Relaxed structures: Fm-3m RbI(100) on Fm-3m K2Se(110)

3 cells of RbI(100) on 2 of K2Se(110), with [011] along [1-10]; the film is strained by +4.4% and −1.6% in the plane and +0.0% along its normal. The learned potential PET-MAD placed the film on the substrate, for up to three pairs of terminations. DFT then relaxed up to 6 Å on each side of the interface, with the rest of the substrate held and the rest of the film rigid, and the same atoms of each slab alone.

The interface (15 I, 28 K, 15 Rb and 14 Se atoms), relaxed in r2SCAN+rVV10:
72
Lattice="5.3996 0 0 0 15.2722 0 0 0 48" pbc="T T F"
K 2.695 1.771 6.969
K 2.695 5.866 6.965
K 2.695 9.407 6.969
K 2.695 13.502 6.965
Se 5.392 7.634 7.106
Se 5.392 15.27 7.106
Se 2.693 3.818 9.563
Se 2.693 11.454 9.563
K 5.395 1.921 9.678
K 5.396 5.715 9.682
K 5.395 9.557 9.678
K 5.396 13.352 9.682
Se 0 0 12.33
K 2.7 1.909 12.33
K 2.7 5.727 12.33
Se 0 7.636 12.33
K 2.7 9.545 12.33
K 2.7 13.363 12.33
K 0 1.909 15.029
Se 2.7 3.818 15.029
K 0 5.727 15.029
K 0 9.545 15.029
Se 2.7 11.454 15.029
K 0 13.363 15.029
Se 0 0 17.729
K 2.7 1.909 17.729
K 2.7 5.727 17.729
Se 0 7.636 17.729
K 2.7 9.545 17.729
K 2.7 13.363 17.729
K 0.009 1.947 20.364
Se 2.709 3.817 20.418
K 0.009 5.691 20.359
K 0.008 9.549 20.411
K 0.008 13.373 20.42
Se 2.708 11.462 20.518
Se 0.017 0.093 23.006
Se 0.015 7.557 22.985
K 2.717 1.908 23.085
K 2.715 5.748 23.056
K 2.714 9.346 23.083
K 2.716 13.575 23.105
I 2.728 3.884 26.106
Rb 0.024 1.164 26.253
Rb 0.024 6.64 26.252
I 2.723 9.16 26.548
Rb 0.024 11.572 26.552
I 2.724 13.97 26.568
Rb 2.725 3.899 29.937
I 0.03 1.369 29.998
I 0.028 6.436 29.993
Rb 2.729 8.985 30.104
I 0.03 11.54 30.125
Rb 2.73 14.096 30.114
Rb 0.035 1.347 33.696
I 2.735 3.893 33.696
Rb 0.035 6.438 33.696
I 2.735 8.983 33.696
Rb 0.035 11.529 33.696
I 2.735 14.074 33.696
I 0.029 1.349 37.352
Rb 2.745 3.903 37.359
I 0.029 6.44 37.352
Rb 2.745 8.993 37.359
I 0.029 11.531 37.352
Rb 2.745 14.084 37.359
Rb 0.036 1.352 40.993
I 2.734 3.896 41.02
Rb 0.036 6.442 40.993
I 2.734 8.987 41.02
Rb 0.036 11.533 40.993
I 2.734 14.078 41.02

The strained slab of Fm-3m RbI(100) alone (15 I and 15 Rb atoms), relaxed in r2SCAN+rVV10:
30
Lattice="5.3996 0 0 0 15.2722 0 0 0 28" pbc="T T F"
Rb 0.07 1.397 6.718
I 2.773 3.942 6.676
Rb 0.076 6.482 6.717
I 2.773 9.029 6.673
Rb 0.082 11.574 6.729
I 2.766 14.128 6.674
Rb 2.763 3.906 10.341
I 0.059 6.461 10.349
Rb 2.751 9.001 10.338
Rb 2.757 14.094 10.341
I 0.058 1.364 10.352
I 0.051 11.553 10.357
Rb 0.039 1.344 14.003
I 2.739 3.889 14.003
Rb 0.039 6.435 14.003
I 2.739 8.98 14.003
Rb 0.039 11.525 14.003
I 2.739 14.071 14.003
I 0.034 1.346 17.659
Rb 2.75 3.899 17.666
I 0.034 6.436 17.659
Rb 2.75 8.99 17.666
I 0.034 11.527 17.659
Rb 2.75 14.081 17.666
Rb 0.04 1.348 21.299
I 2.739 3.893 21.327
Rb 0.04 6.439 21.299
I 2.739 8.983 21.327
Rb 0.04 11.53 21.299
I 2.739 14.074 21.327
